Relaxed structures: Pm-3m HoMg(110) on Im-3m W(110)

2 cells of HoMg(110) on 6 of W(110), with [1-10] along [1-1-1]; the film is strained by +2.8% and +2.8% in the plane and −1.1% along its normal. The learned potential PET-MAD placed the film on the substrate, for up to three pairs of terminations. DFT then relaxed up to 6 Å on each side of the interface, with the rest of the substrate held and the rest of the film rigid, and the same atoms of each slab alone.

The strained slab of Pm-3m HoMg(110) alone (10 Ho and 10 Mg atoms), relaxed in r2SCAN+rVV10:
20
Lattice="-5.4713 0 0 0 -7.7376 0 0 0 24" pbc="T T F"
Mg -5.35 -5.682 6.648
Mg -5.35 -1.813 6.648
Ho -2.614 -7.616 6.936
Ho -2.614 -3.748 6.936
Ho -5.349 -7.616 9.282
Ho -5.35 -3.748 9.282
Mg -2.614 -5.682 9.455
Mg -2.614 -1.813 9.454
Ho -2.62 -7.617 12.005
Mg -5.356 -5.682 12.005
Ho -2.62 -3.748 12.005
Mg -5.356 -1.813 12.005
Mg -2.613 -5.681 14.624
Mg -2.613 -1.812 14.624
Ho -5.356 -7.616 14.698
Ho -5.356 -3.747 14.698
Ho -2.619 -7.617 17.184
Ho -2.619 -3.748 17.184
Mg -5.354 -5.681 17.341
Mg -5.354 -1.812 17.341
